Relaxed crystal structures

LuRh (Pm-3m), relaxed in PBE:
{"group": "Pm-3m", "cell": {"a": 3.361}, "sites": [["Lu", "1a", 0, 0, 0], ["Rh", "1b", 0.5, 0.5, 0.5]]}

LuPd2Sn (Fm-3m), relaxed in PBE:
{"group": "Fm-3m", "cell": {"a": 6.727}, "sites": [["Lu", "4a", 0, 0, 0], ["Sn", "4b", 0.5, 0.5, 0.5], ["Pd", "8c", 0.25, 0.25, 0.25]]}

LuPd2In (Fm-3m), relaxed in PBE:
{"group": "Fm-3m", "cell": {"a": 6.728}, "sites": [["Lu", "4a", 0, 0, 0], ["In", "4b", 0.5, 0.5, 0.5], ["Pd", "8c", 0.25, 0.25, 0.25]]}

LuPt2Sn (P63/mmc), relaxed in PBE:
{"group": "P6_3/mmc", "cell": {"a": 4.537, "c": 8.994}, "sites": [["Lu", "2c", "1/3", "2/3", 0.25], ["Sn", "2a", 0, 0, 0], ["Pt", "4f", "1/3", "2/3", 0.5901]]}

Lu2IrPt (Fm-3m), relaxed in PBE:
{"group": "Fm-3m", "cell": {"a": 6.793}, "sites": [["Ir", "4a", 0, 0, 0], ["Pt", "4b", 0.5, 0.5, 0.5], ["Lu", "8c", 0.25, 0.25, 0.25]]}

LuHfIr2 (Fm-3m), relaxed in PBE:
{"group": "Fm-3m", "cell": {"a": 6.643}, "sites": [["Lu", "4a", 0, 0, 0], ["Hf", "4b", 0.5, 0.5, 0.5], ["Ir", "8c", 0.25, 0.25, 0.25]]}

LuScIr2 (Fm-3m), relaxed in PBE:
{"group": "Fm-3m", "cell": {"a": 6.594}, "sites": [["Lu", "4a", 0, 0, 0], ["Sc", "4b", 0.5, 0.5, 0.5], ["Ir", "8c", 0.25, 0.25, 0.25]]}

Lu3HfIr4 (Im-3m), relaxed in PBE:
{"group": "Im-3m", "cell": {"a": 6.682}, "sites": [["Hf", "2a", 0, 0, 0], ["Lu", "6b", 0, 0.5, 0.5], ["Ir", "8c", 0.25, 0.25, 0.25]]}

LuHfRh2 (Fm-3m), relaxed in PBE:
{"group": "Fm-3m", "cell": {"a": 6.631}, "sites": [["Lu", "4a", 0, 0, 0], ["Hf", "4b", 0.5, 0.5, 0.5], ["Rh", "8c", 0.25, 0.25, 0.25]]}

Lu3ZrRh4 (Im-3m), relaxed in PBE:
{"group": "Im-3m", "cell": {"a": 6.69}, "sites": [["Zr", "2a", 0, 0, 0], ["Lu", "6b", 0, 0.5, 0.5], ["Rh", "8c", 0.25, 0.25, 0.25]]}

Lu2ZrRh3 (P-3m1), relaxed in PBE:
{"group": "P-3m1", "cell": {"a": 4.714, "c": 5.818}, "sites": [["Zr", "1a", 0, 0, 0], ["Lu", "2d", "1/3", "2/3", 0.3366], ["Rh", "1b", 0, 0, 0.5], ["Rh", "2d", "1/3", "2/3", 0.8504]]}
